Relaxed structures from a DFT study of these cases:
- pentanenitrile adsorbed on amorphous Al2O3 with 7.2 OH per nm²
- the reaction O-H* + BuCN → O-(BuCN·H)* (BuCN = pentanenitrile) on amorphous Al2O3 with 7.2 OH per nm²

They can include metastable forms and reference structures, such as a clean host or a free molecule. Learned potentials proposed many of the starting structures, and made any amorphous part.

A slab (Al36C5H23NO61), relaxed in r2SCAN+rVV10 with the first 52 atoms held:
126
Lattice="10.3634 0 0 -0.0736 10.699 0 0 0 32.5" pbc="T T F"
H 0.559 4.656 6
H 9.607 0.713 6.198
H 5.632 10.403 6.731
O 0.467 5.129 6.828
O 9.748 10.666 6.761
H 9.216 6.821 7.071
O 5.081 10.394 7.52
H 5.85 3.325 7.611
H 1.074 0.032 7.696
O 8.667 6.339 7.703
O 9.895 2.857 7.856
O 7.309 9.059 7.923
O 7.394 1.112 8.008
O 5.21 2.731 8.013
O 2.407 3.369 8.13
Al 9.449 4.684 8.081
Al 1.776 5.05 8.104
O 2.843 6.349 8.106
Al 8.641 10.293 8.097
O 1.708 0.529 8.281
Al 1.059 2.227 8.485
Al 5.694 1.061 8.626
O 7.882 4.029 8.639
O 9.609 8.793 8.656
Al 8.473 2.212 8.85
Al 5.698 9.097 8.78
Al 8.071 7.672 8.858
O 3.776 9.044 9.201
Al 3.864 3.176 9.336
O 0.419 4.942 9.326
O 9.387 0.712 9.424
Al 3.141 7.388 9.432
O 4.031 1.361 9.509
O 6.329 7.542 9.528
Al 2.936 10.63 9.5
O 5.972 10.427 9.972
Al 6.879 4.149 10.114
O 0.801 2.328 10.245
O 5.134 4.168 10.174
Al 10.305 8.272 10.16
O 1.593 7.613 10.329
O 9.011 7.104 10.36
O 7.605 2.534 10.503
O 2.728 4.054 10.619
Al 0.226 0.58 10.739
O 4.096 6.629 10.674
Al 0.954 4.024 10.782
O 1.936 10.629 10.955
O 7.274 5.504 11.122
Al 5.875 6.843 11.183
O 9.971 9.604 11.252
Al 4.009 4.947 11.604
Al 5.901 10.118 11.642
Al 8.885 5.943 11.721
O 10.046 4.549 11.95
Al 8.036 1.815 12.08
Al 1.993 7.263 12.079
O 9.756 1.318 12.223
O 6.374 8.444 12.202
O 4.396 10.541 12.493
O 6.895 0.564 12.573
O 2.482 5.646 12.57
O 5.234 5.965 12.615
O 4.527 3.538 12.737
O 0.272 7.425 12.659
Al 2.561 10.394 12.684
Al 10.098 9.126 12.897
O 2.75 8.531 13.05
O 7.689 3.123 13.186
O 2.327 1.423 13.349
O 8.604 5.939 13.538
O 0.892 10.221 13.527
Al 0.416 1.198 13.724
Al 6.04 3.354 13.72
Al 3.516 2.593 13.838
Al 9.613 4.366 13.812
Al 7.069 8.477 13.886
Al 5.352 0.23 14.03
O 8.815 8.642 13.961
O 0.284 2.916 14.333
Al 2.269 5.348 14.313
Al 5.15 6.13 14.32
Al 9.962 7.02 14.437
O 5.121 1.919 14.504
O 0.547 5.489 14.528
H 1.198 3.254 14.656
O 2.661 3.744 14.812
O 6.617 9.984 14.779
O 6.036 4.688 14.872
O 3.507 6.56 14.877
O 6.483 7.145 14.852
Al 2.862 8.326 14.915
O 3.89 9.986 14.897
O 9.448 0.9 14.973
O 1.011 8.029 15.149
Al 7.612 5.634 15.336
O 8.656 4.135 15.382
Al 8.041 10.649 15.633
Al 9.152 2.502 15.864
O 8.939 6.798 15.946
H 3.899 10.051 15.868
H 0.884 8.262 16.077
H 6.668 1.913 16.242
O 7.559 1.565 16.34
H 8.66 7.642 16.357
O 3.014 8.59 16.691
H 2.985 1.579 16.793
O 8.465 9.458 16.826
H 4.681 3.389 16.949
N 6.921 5.432 17.247
H 3.175 7.816 17.228
H 4.529 0.898 17.346
O 10.112 2.47 17.298
H 9.062 9.734 17.523
C 3.712 1.578 17.606
H 0.156 3.294 17.564
C 4.241 2.981 17.866
H 3.407 3.646 18.118
C 6.428 5.015 18.195
H 3.214 1.167 18.487
H 6.123 2.366 18.735
C 5.267 2.997 18.993
C 5.778 4.41 19.334
H 4.949 5.06 19.63
H 4.832 2.585 19.908
H 6.491 4.388 20.162

A slab (Al36C5H23NO61), relaxed in r2SCAN+rVV10 with the first 52 atoms held:
126
Lattice="10.3634 0 0 -0.0736 10.699 0 0 0 32.5" pbc="T T F"
H 0.559 4.656 6
H 9.607 0.713 6.198
H 5.632 10.403 6.731
O 0.467 5.129 6.828
O 9.748 10.666 6.761
H 9.216 6.821 7.071
O 5.081 10.394 7.52
H 5.85 3.325 7.611
H 1.074 0.032 7.696
O 8.667 6.339 7.703
O 9.895 2.857 7.856
O 7.309 9.059 7.923
O 7.394 1.112 8.008
O 5.21 2.731 8.013
O 2.407 3.369 8.13
Al 9.449 4.684 8.081
Al 1.776 5.05 8.104
O 2.843 6.349 8.106
Al 8.641 10.293 8.097
O 1.708 0.529 8.281
Al 1.059 2.227 8.485
Al 5.694 1.061 8.626
O 7.882 4.029 8.639
O 9.609 8.793 8.656
Al 8.473 2.212 8.85
Al 5.698 9.097 8.78
Al 8.071 7.672 8.858
O 3.776 9.044 9.201
Al 3.864 3.176 9.336
O 0.419 4.942 9.326
O 9.387 0.712 9.424
Al 3.141 7.388 9.432
O 4.031 1.361 9.509
O 6.329 7.542 9.528
Al 2.936 10.63 9.5
O 5.972 10.427 9.972
Al 6.879 4.149 10.114
O 0.801 2.328 10.245
O 5.134 4.168 10.174
Al 10.305 8.272 10.16
O 1.593 7.613 10.329
O 9.011 7.104 10.36
O 7.605 2.534 10.503
O 2.728 4.054 10.619
Al 0.226 0.58 10.739
O 4.096 6.629 10.674
Al 0.954 4.024 10.782
O 1.936 10.629 10.955
O 7.274 5.504 11.122
Al 5.875 6.843 11.183
O 9.971 9.604 11.252
Al 4.009 4.947 11.604
Al 5.9 10.119 11.642
Al 8.888 5.944 11.721
O 10.043 4.545 11.95
Al 8.037 1.816 12.08
Al 1.988 7.261 12.08
O 9.756 1.317 12.223
O 6.38 8.444 12.197
O 4.395 10.53 12.497
O 6.889 0.571 12.572
O 2.478 5.643 12.565
O 5.229 5.97 12.613
O 4.533 3.539 12.733
O 0.261 7.415 12.65
Al 2.559 10.388 12.685
Al 10.102 9.118 12.898
O 2.741 8.525 13.06
O 7.698 3.124 13.194
O 2.322 1.422 13.342
O 8.598 5.94 13.539
O 0.89 10.219 13.531
Al 0.417 1.201 13.722
Al 6.043 3.34 13.731
Al 3.513 2.591 13.822
Al 9.593 4.361 13.813
Al 7.069 8.469 13.881
Al 5.357 0.225 14.033
O 8.817 8.648 13.972
O 0.275 2.918 14.336
Al 2.261 5.34 14.304
Al 5.141 6.13 14.315
Al 9.95 7.011 14.443
O 5.103 1.911 14.496
O 0.543 5.487 14.527
H 1.184 3.256 14.665
O 2.666 3.74 14.808
O 6.476 7.142 14.846
O 6.626 9.976 14.769
O 6.028 4.686 14.867
O 3.493 6.553 14.88
Al 2.852 8.321 14.933
O 3.907 9.968 14.906
O 9.461 0.901 14.98
O 0.984 8.036 15.152
O 8.641 4.135 15.396
Al 7.599 5.634 15.353
Al 8.063 10.622 15.617
Al 9.143 2.5 15.868
O 8.927 6.784 15.95
H 0.733 8.519 15.948
H 3.901 10.074 15.872
O 7.578 1.527 16.316
H 8.665 7.622 16.381
H 2.94 1.283 16.468
H 6.701 1.842 16.537
H 4.575 3.2 16.736
O 3.03 8.611 16.691
O 8.53 9.427 16.794
N 6.764 5.532 17.25
O 10.095 2.502 17.309
H 2.698 7.953 17.301
C 2.773 1.311 17.549
H 2.251 3.383 17.558
H 8.854 9.73 17.643
H 1.752 0.975 17.724
H 10.217 3.352 17.731
C 4.371 3.24 17.809
C 5.799 5.217 17.79
H 3.757 5.328 17.848
H 3.463 0.604 18.017
C 2.963 2.728 18.068
H 5.111 2.613 18.319
C 4.545 4.699 18.279
H 2.738 2.771 19.14
H 4.489 4.79 19.366

A slab (Al36C5H23NO61), relaxed in r2SCAN+rVV10 with the first 52 atoms held:
126
Lattice="10.3634 0 0 -0.0736 10.699 0 0 0 32.5" pbc="T T F"
H 0.559 4.656 6
H 9.607 0.713 6.198
H 5.632 10.403 6.731
O 0.467 5.129 6.828
O 9.748 10.666 6.761
H 9.216 6.821 7.071
O 5.081 10.394 7.52
H 5.85 3.325 7.611
H 1.074 0.032 7.696
O 8.667 6.339 7.703
O 9.895 2.857 7.856
O 7.309 9.059 7.923
O 7.394 1.112 8.008
O 5.21 2.731 8.013
O 2.407 3.369 8.13
Al 9.449 4.684 8.081
Al 1.776 5.05 8.104
O 2.843 6.349 8.106
Al 8.641 10.293 8.097
O 1.708 0.529 8.281
Al 1.059 2.227 8.485
Al 5.694 1.061 8.626
O 7.882 4.029 8.639
O 9.609 8.793 8.656
Al 8.473 2.212 8.85
Al 5.698 9.097 8.78
Al 8.071 7.672 8.858
O 3.776 9.044 9.201
Al 3.864 3.176 9.336
O 0.419 4.942 9.326
O 9.387 0.712 9.424
Al 3.141 7.388 9.432
O 4.031 1.361 9.509
O 6.329 7.542 9.528
Al 2.936 10.63 9.5
O 5.972 10.427 9.972
Al 6.879 4.149 10.114
O 0.801 2.328 10.245
O 5.134 4.168 10.174
Al 10.305 8.272 10.16
O 1.593 7.613 10.329
O 9.011 7.104 10.36
O 7.605 2.534 10.503
O 2.728 4.054 10.619
Al 0.226 0.58 10.739
O 4.096 6.629 10.674
Al 0.954 4.024 10.782
O 1.936 10.629 10.955
O 7.274 5.504 11.122
Al 5.875 6.843 11.183
O 9.971 9.604 11.252
Al 4.009 4.947 11.604
Al 5.887 10.121 11.643
Al 8.891 5.935 11.697
O 10.052 4.552 11.946
Al 8.015 1.814 12.086
Al 1.994 7.266 12.084
O 9.741 1.317 12.219
O 6.375 8.448 12.192
O 4.391 10.53 12.508
O 6.893 0.549 12.574
O 2.477 5.646 12.571
O 5.235 5.972 12.618
O 0.276 7.423 12.665
Al 2.555 10.395 12.688
O 4.512 3.571 12.77
Al 10.098 9.123 12.895
O 2.741 8.532 13.067
O 7.633 3.119 13.179
O 2.317 1.421 13.339
O 8.615 5.933 13.506
O 0.882 10.223 13.531
Al 0.403 1.203 13.719
Al 3.499 2.588 13.837
Al 6.013 3.333 13.782
Al 9.671 4.364 13.801
Al 7.069 8.51 13.872
O 8.82 8.614 13.958
Al 5.351 0.231 14.051
O 0.311 2.926 14.283
Al 2.271 5.347 14.314
Al 5.131 6.141 14.321
O 5.077 1.91 14.489
O 0.551 5.51 14.538
Al 9.963 7.04 14.458
H 1.223 3.248 14.641
O 2.649 3.74 14.824
O 6.489 7.148 14.803
O 6.633 9.995 14.787
O 6.047 4.718 14.913
O 3.495 6.56 14.879
Al 2.856 8.328 14.935
O 3.899 9.974 14.925
O 9.452 0.924 14.985
Al 7.64 5.635 15.087
O 0.99 8.045 15.178
O 8.646 4.142 15.328
Al 8.049 10.661 15.675
Al 9.104 2.514 15.88
O 8.858 6.739 15.941
H 3.934 10.039 15.896
H 0.843 8.343 16.084
H 8.574 7.592 16.337
O 7.608 1.548 16.373
O 3.025 8.557 16.704
O 8.495 9.39 16.776
H 6.838 1.793 16.932
H 1.632 0.827 17.191
O 10.15 2.683 17.247
H 3.133 7.777 17.246
H 2.426 3.136 17.272
H 10.255 3.596 17.52
H 8.983 9.613 17.571
N 5.369 2.211 17.756
C 4.286 2.547 17.952
H 2.967 0.073 18.062
C 2 0.567 18.189
C 2.919 2.934 18.23
H 0.884 9.372 18.271
H 2.947 3.873 18.791
C 0.948 10.301 18.842
H 0.031 0.062 18.911
C 2.152 1.846 18.996
H 1.163 2.251 19.213
H 2.653 1.641 19.948
H 1.261 10.039 19.856

A slab (Al36C5H23NO61), relaxed in r2SCAN+rVV10 with the first 52 atoms held:
126
Lattice="10.3634 0 0 -0.0736 10.699 0 0 0 32.5" pbc="T T F"
H 0.559 4.656 6
H 9.607 0.713 6.198
H 5.632 10.403 6.731
O 0.467 5.129 6.828
O 9.748 10.666 6.761
H 9.216 6.821 7.071
O 5.081 10.394 7.52
H 5.85 3.325 7.611
H 1.074 0.032 7.696
O 8.667 6.339 7.703
O 9.895 2.857 7.856
O 7.309 9.059 7.923
O 7.394 1.112 8.008
O 5.21 2.731 8.013
O 2.407 3.369 8.13
Al 9.449 4.684 8.081
Al 1.776 5.05 8.104
O 2.843 6.349 8.106
Al 8.641 10.293 8.097
O 1.708 0.529 8.281
Al 1.059 2.227 8.485
Al 5.694 1.061 8.626
O 7.882 4.029 8.639
O 9.609 8.793 8.656
Al 8.473 2.212 8.85
Al 5.698 9.097 8.78
Al 8.071 7.672 8.858
O 3.776 9.044 9.201
Al 3.864 3.176 9.336
O 0.419 4.942 9.326
O 9.387 0.712 9.424
Al 3.141 7.388 9.432
O 4.031 1.361 9.509
O 6.329 7.542 9.528
Al 2.936 10.63 9.5
O 5.972 10.427 9.972
Al 6.879 4.149 10.114
O 0.801 2.328 10.245
O 5.134 4.168 10.174
Al 10.305 8.272 10.16
O 1.593 7.613 10.329
O 9.011 7.104 10.36
O 7.605 2.534 10.503
O 2.728 4.054 10.619
Al 0.226 0.58 10.739
O 4.096 6.629 10.674
Al 0.954 4.024 10.782
O 1.936 10.629 10.955
O 7.274 5.504 11.122
Al 5.875 6.843 11.183
O 9.971 9.604 11.252
Al 4.009 4.947 11.604
Al 5.899 10.118 11.642
Al 8.886 5.943 11.721
O 10.045 4.547 11.949
Al 8.035 1.816 12.081
Al 1.992 7.264 12.079
O 9.755 1.318 12.222
O 6.374 8.444 12.201
O 4.395 10.539 12.493
O 6.889 0.568 12.574
O 2.482 5.647 12.568
O 5.234 5.966 12.615
O 4.528 3.538 12.739
O 0.269 7.421 12.654
Al 2.56 10.396 12.684
Al 10.1 9.123 12.898
O 2.747 8.532 13.052
O 7.69 3.124 13.19
O 2.326 1.425 13.346
O 8.601 5.937 13.539
O 0.891 10.222 13.528
Al 0.415 1.199 13.724
Al 6.039 3.353 13.726
Al 3.515 2.592 13.84
Al 9.607 4.362 13.812
Al 7.069 8.474 13.885
Al 5.357 0.231 14.026
O 8.816 8.637 13.962
O 0.282 2.916 14.331
Al 2.266 5.349 14.309
Al 5.148 6.132 14.318
Al 9.955 7.016 14.436
O 5.118 1.918 14.509
O 0.545 5.489 14.524
H 1.195 3.255 14.655
O 2.663 3.747 14.812
O 6.62 9.981 14.774
O 6.033 4.69 14.874
O 3.502 6.564 14.876
O 6.481 7.144 14.855
Al 2.857 8.33 14.918
O 3.898 9.988 14.899
O 9.447 0.9 14.97
O 1.001 8.031 15.145
Al 7.608 5.63 15.343
O 8.655 4.133 15.388
Al 8.043 10.645 15.63
Al 9.142 2.497 15.867
H 3.912 10.05 15.87
O 8.936 6.793 15.95
H 0.83 8.369 16.033
O 7.553 1.556 16.331
H 6.657 1.896 16.259
H 8.662 7.637 16.362
O 3.008 8.62 16.685
O 8.48 9.452 16.817
H 1.867 4.362 17.148
N 6.893 5.437 17.247
O 10.093 2.44 17.303
H 3.039 7.864 17.269
H 3.868 5.858 17.376
H 1.392 6.033 17.446
H 9.015 9.748 17.555
H 0.06 3.265 17.654
C 1.898 5.169 17.884
H 4.097 3.484 18.014
C 6.31 5.071 18.164
C 3.34 5.483 18.26
C 4.071 4.257 18.788
H 1.325 4.861 18.764
H 3.373 6.279 19.015
C 5.507 4.565 19.253
H 6.003 3.671 19.64
H 3.539 3.834 19.645
H 5.505 5.312 20.052

A slab (Al36C5H23NO61), relaxed in r2SCAN+rVV10 with the first 52 atoms held:
126
Lattice="10.3634 0 0 -0.0736 10.699 0 0 0 32.5" pbc="T T F"
H 0.559 4.656 6
H 9.607 0.713 6.198
H 5.632 10.403 6.731
O 0.467 5.129 6.828
O 9.748 10.666 6.761
H 9.216 6.821 7.071
O 5.081 10.394 7.52
H 5.85 3.325 7.611
H 1.074 0.032 7.696
O 8.667 6.339 7.703
O 9.895 2.857 7.856
O 7.309 9.059 7.923
O 7.394 1.112 8.008
O 5.21 2.731 8.013
O 2.407 3.369 8.13
Al 9.449 4.684 8.081
Al 1.776 5.05 8.104
O 2.843 6.349 8.106
Al 8.641 10.293 8.097
O 1.708 0.529 8.281
Al 1.059 2.227 8.485
Al 5.694 1.061 8.626
O 7.882 4.029 8.639
O 9.609 8.793 8.656
Al 8.473 2.212 8.85
Al 5.698 9.097 8.78
Al 8.071 7.672 8.858
O 3.776 9.044 9.201
Al 3.864 3.176 9.336
O 0.419 4.942 9.326
O 9.387 0.712 9.424
Al 3.141 7.388 9.432
O 4.031 1.361 9.509
O 6.329 7.542 9.528
Al 2.936 10.63 9.5
O 5.972 10.427 9.972
Al 6.879 4.149 10.114
O 0.801 2.328 10.245
O 5.134 4.168 10.174
Al 10.305 8.272 10.16
O 1.593 7.613 10.329
O 9.011 7.104 10.36
O 7.605 2.534 10.503
O 2.728 4.054 10.619
Al 0.226 0.58 10.739
O 4.096 6.629 10.674
Al 0.954 4.024 10.782
O 1.936 10.629 10.955
O 7.274 5.504 11.122
Al 5.875 6.843 11.183
O 9.971 9.604 11.252
Al 4.009 4.947 11.604
Al 5.893 10.122 11.644
Al 8.893 5.936 11.698
O 10.049 4.55 11.944
Al 8.021 1.816 12.083
Al 1.986 7.266 12.086
O 9.745 1.321 12.211
O 6.379 8.445 12.189
O 4.395 10.523 12.513
O 6.901 0.552 12.57
O 2.476 5.648 12.571
O 5.229 5.976 12.624
O 0.258 7.412 12.657
Al 2.557 10.389 12.686
O 4.522 3.565 12.755
Al 10.097 9.117 12.898
O 2.727 8.531 13.075
O 7.644 3.126 13.175
O 2.325 1.414 13.337
O 8.607 5.923 13.511
O 0.88 10.222 13.53
Al 0.408 1.206 13.707
Al 3.507 2.586 13.822
Al 6.018 3.333 13.773
Al 9.658 4.347 13.799
Al 7.063 8.498 13.87
O 8.817 8.622 13.972
Al 5.35 0.223 14.061
O 0.319 2.925 14.269
Al 2.265 5.349 14.312
Al 5.117 6.144 14.33
O 5.083 1.91 14.482
O 0.544 5.501 14.537
Al 9.952 7.024 14.46
H 1.23 3.251 14.62
O 2.657 3.741 14.802
O 6.485 7.141 14.807
O 6.639 9.986 14.777
O 6.036 4.712 14.913
O 3.478 6.573 14.891
O 3.918 9.959 14.933
O 9.447 0.927 14.954
Al 2.83 8.341 14.956
Al 7.631 5.62 15.09
O 0.956 8.045 15.174
O 8.638 4.117 15.337
Al 8.086 10.615 15.638
Al 9.101 2.49 15.896
O 8.849 6.715 15.943
H 3.957 10.036 15.904
H 0.728 8.502 15.993
H 8.582 7.57 16.344
O 7.639 1.476 16.405
O 2.964 8.648 16.71
O 8.603 9.359 16.736
H 6.842 1.567 16.961
H 2.331 2.212 16.973
O 10.179 2.638 17.24
H 3.018 4.612 17.18
H 2.785 7.937 17.326
H 0.011 3.551 17.457
N 5.224 1.227 17.676
H 8.659 9.573 17.668
C 4.121 1.544 17.787
C 2.76 2.001 17.957
H 4.485 4.188 18.027
C 3.432 4.448 18.18
H 2.167 1.194 18.391
H 3.9 6.534 18.552
C 2.711 3.271 18.824
H 1.655 3.504 18.98
C 3.332 5.72 19.009
H 2.293 6.042 19.114
H 3.139 3.058 19.808
H 3.731 5.57 20.016

A slab (Al36C5H23NO61), relaxed in r2SCAN+rVV10 with the first 52 atoms held:
126
Lattice="10.3634 0 0 -0.0736 10.699 0 0 0 32.5" pbc="T T F"
H 0.559 4.656 6
H 9.607 0.713 6.198
H 5.632 10.403 6.731
O 0.467 5.129 6.828
O 9.748 10.666 6.761
H 9.216 6.821 7.071
O 5.081 10.394 7.52
H 5.85 3.325 7.611
H 1.074 0.032 7.696
O 8.667 6.339 7.703
O 9.895 2.857 7.856
O 7.309 9.059 7.923
O 7.394 1.112 8.008
O 5.21 2.731 8.013
O 2.407 3.369 8.13
Al 9.449 4.684 8.081
Al 1.776 5.05 8.104
O 2.843 6.349 8.106
Al 8.641 10.293 8.097
O 1.708 0.529 8.281
Al 1.059 2.227 8.485
Al 5.694 1.061 8.626
O 7.882 4.029 8.639
O 9.609 8.793 8.656
Al 8.473 2.212 8.85
Al 5.698 9.097 8.78
Al 8.071 7.672 8.858
O 3.776 9.044 9.201
Al 3.864 3.176 9.336
O 0.419 4.942 9.326
O 9.387 0.712 9.424
Al 3.141 7.388 9.432
O 4.031 1.361 9.509
O 6.329 7.542 9.528
Al 2.936 10.63 9.5
O 5.972 10.427 9.972
Al 6.879 4.149 10.114
O 0.801 2.328 10.245
O 5.134 4.168 10.174
Al 10.305 8.272 10.16
O 1.593 7.613 10.329
O 9.011 7.104 10.36
O 7.605 2.534 10.503
O 2.728 4.054 10.619
Al 0.226 0.58 10.739
O 4.096 6.629 10.674
Al 0.954 4.024 10.782
O 1.936 10.629 10.955
O 7.274 5.504 11.122
Al 5.875 6.843 11.183
O 9.971 9.604 11.252
Al 4.009 4.947 11.604
Al 5.883 10.126 11.645
Al 8.89 5.934 11.698
O 10.048 4.544 11.944
Al 8.015 1.815 12.086
Al 1.991 7.264 12.087
O 9.742 1.322 12.216
O 6.369 8.453 12.197
O 4.388 10.538 12.515
O 6.889 0.554 12.579
O 2.477 5.646 12.574
O 5.241 5.963 12.616
O 0.27 7.424 12.667
Al 2.55 10.388 12.687
O 4.526 3.556 12.75
Al 10.093 9.121 12.896
O 2.736 8.535 13.066
O 7.637 3.124 13.176
O 2.308 1.417 13.322
O 8.608 5.93 13.505
O 0.876 10.22 13.537
Al 0.401 1.2 13.713
Al 3.498 2.581 13.804
Al 6.016 3.336 13.773
Al 9.665 4.358 13.796
Al 7.068 8.514 13.877
O 8.818 8.621 13.965
Al 5.348 0.232 14.059
O 0.302 2.915 14.321
Al 2.264 5.358 14.33
Al 5.131 6.145 14.318
O 5.073 1.917 14.502
O 0.539 5.499 14.52
Al 9.966 7.033 14.462
H 1.24 3.251 14.635
O 2.635 3.731 14.772
O 6.492 7.146 14.802
O 6.637 10.003 14.799
O 6.04 4.714 14.919
O 3.502 6.565 14.859
Al 2.856 8.324 14.941
O 3.907 9.97 14.93
O 9.423 0.926 14.958
Al 7.643 5.633 15.088
O 0.995 8.024 15.184
O 8.644 4.135 15.329
Al 8.063 10.65 15.677
Al 9.184 2.53 15.869
O 8.856 6.736 15.938
H 3.934 10.012 15.903
H 0.899 8.203 16.129
H 8.574 7.58 16.348
O 7.643 1.559 16.408
O 3.04 8.549 16.7
H 2.477 1.98 16.77
H 4.515 3.51 16.762
O 8.48 9.407 16.811
H 7.087 1.745 17.165
H 2.961 7.764 17.248
O 10.183 2.617 17.265
H 3.958 1.254 17.396
H 0.199 3.473 17.476
C 3.185 2.002 17.603
C 3.872 3.375 17.638
C 2.936 4.487 17.643
N 2.205 5.381 17.624
H 9.042 9.614 17.559
H 0.935 0.428 18.008
H 4.5 3.465 18.531
H 2.301 10.212 18.478
C 1.71 0.328 18.772
C 2.46 1.647 18.893
H 1.754 2.446 19.14
H 1.228 0.061 19.714
H 3.186 1.597 19.713

A slab (Al36C5H23NO61), relaxed in r2SCAN+rVV10 with the first 52 atoms held:
126
Lattice="10.3634 0 0 -0.0736 10.699 0 0 0 32.5" pbc="T T F"
H 0.559 4.656 6
H 9.607 0.713 6.198
H 5.632 10.403 6.731
O 0.467 5.129 6.828
O 9.748 10.666 6.761
H 9.216 6.821 7.071
O 5.081 10.394 7.52
H 5.85 3.325 7.611
H 1.074 0.032 7.696
O 8.667 6.339 7.703
O 9.895 2.857 7.856
O 7.309 9.059 7.923
O 7.394 1.112 8.008
O 5.21 2.731 8.013
O 2.407 3.369 8.13
Al 9.449 4.684 8.081
Al 1.776 5.05 8.104
O 2.843 6.349 8.106
Al 8.641 10.293 8.097
O 1.708 0.529 8.281
Al 1.059 2.227 8.485
Al 5.694 1.061 8.626
O 7.882 4.029 8.639
O 9.609 8.793 8.656
Al 8.473 2.212 8.85
Al 5.698 9.097 8.78
Al 8.071 7.672 8.858
O 3.776 9.044 9.201
Al 3.864 3.176 9.336
O 0.419 4.942 9.326
O 9.387 0.712 9.424
Al 3.141 7.388 9.432
O 4.031 1.361 9.509
O 6.329 7.542 9.528
Al 2.936 10.63 9.5
O 5.972 10.427 9.972
Al 6.879 4.149 10.114
O 0.801 2.328 10.245
O 5.134 4.168 10.174
Al 10.305 8.272 10.16
O 1.593 7.613 10.329
O 9.011 7.104 10.36
O 7.605 2.534 10.503
O 2.728 4.054 10.619
Al 0.226 0.58 10.739
O 4.096 6.629 10.674
Al 0.954 4.024 10.782
O 1.936 10.629 10.955
O 7.274 5.504 11.122
Al 5.875 6.843 11.183
O 9.971 9.604 11.252
Al 4.009 4.947 11.604
Al 5.889 10.117 11.64
Al 8.892 5.934 11.705
O 10.055 4.543 11.955
Al 8.013 1.815 12.086
Al 1.985 7.265 12.085
O 9.743 1.332 12.207
O 6.376 8.448 12.198
O 4.388 10.527 12.495
O 6.889 0.549 12.574
O 2.474 5.647 12.569
O 5.234 5.973 12.622
O 0.261 7.416 12.663
Al 2.552 10.392 12.69
O 4.505 3.575 12.761
Al 10.092 9.119 12.899
O 2.728 8.531 13.067
O 7.629 3.129 13.167
O 2.303 1.427 13.313
O 8.61 5.918 13.517
O 0.873 10.224 13.537
Al 0.393 1.203 13.705
Al 3.49 2.586 13.816
Al 6.009 3.346 13.762
Al 9.667 4.351 13.81
Al 7.063 8.508 13.883
Al 5.348 0.231 14.036
O 8.815 8.617 13.97
Al 2.266 5.351 14.312
Al 5.129 6.145 14.327
O 0.305 2.906 14.357
O 5.076 1.915 14.462
O 0.546 5.502 14.534
Al 9.955 7.03 14.467
H 1.262 3.247 14.657
O 2.617 3.727 14.795
O 6.489 7.145 14.813
O 6.626 10.003 14.795
O 9.375 0.928 14.908
O 6.042 4.713 14.91
O 3.489 6.564 14.877
Al 2.845 8.333 14.94
O 3.877 10.001 14.9
Al 7.64 5.614 15.106
O 0.979 8.038 15.18
O 8.648 4.11 15.343
Al 8.058 10.64 15.675
Al 9.216 2.505 15.87
O 8.855 6.722 15.945
H 3.877 10.095 15.87
H 0.808 8.393 16.061
H 8.576 7.564 16.362
O 7.694 1.521 16.524
H 5.145 1.58 16.677
O 3.028 8.617 16.689
O 8.524 9.383 16.777
O 10.188 2.49 17.288
H 3.013 7.883 17.302
H 0.55 3.099 17.422
H 5.657 0.128 17.515
H 2.896 1.727 17.546
C 5.577 1.222 17.617
C 6.959 1.782 17.692
H 8.828 9.613 17.657
H 3.149 0.135 18.234
C 3.212 1.206 18.46
H 8.395 2.695 18.51
N 7.418 2.431 18.664
C 4.656 1.584 18.77
H 4.731 2.659 18.955
H 1.225 1.313 19.33
C 2.256 1.55 19.594
H 4.993 1.096 19.688
H 2.3 2.617 19.831
H 2.516 1.004 20.503
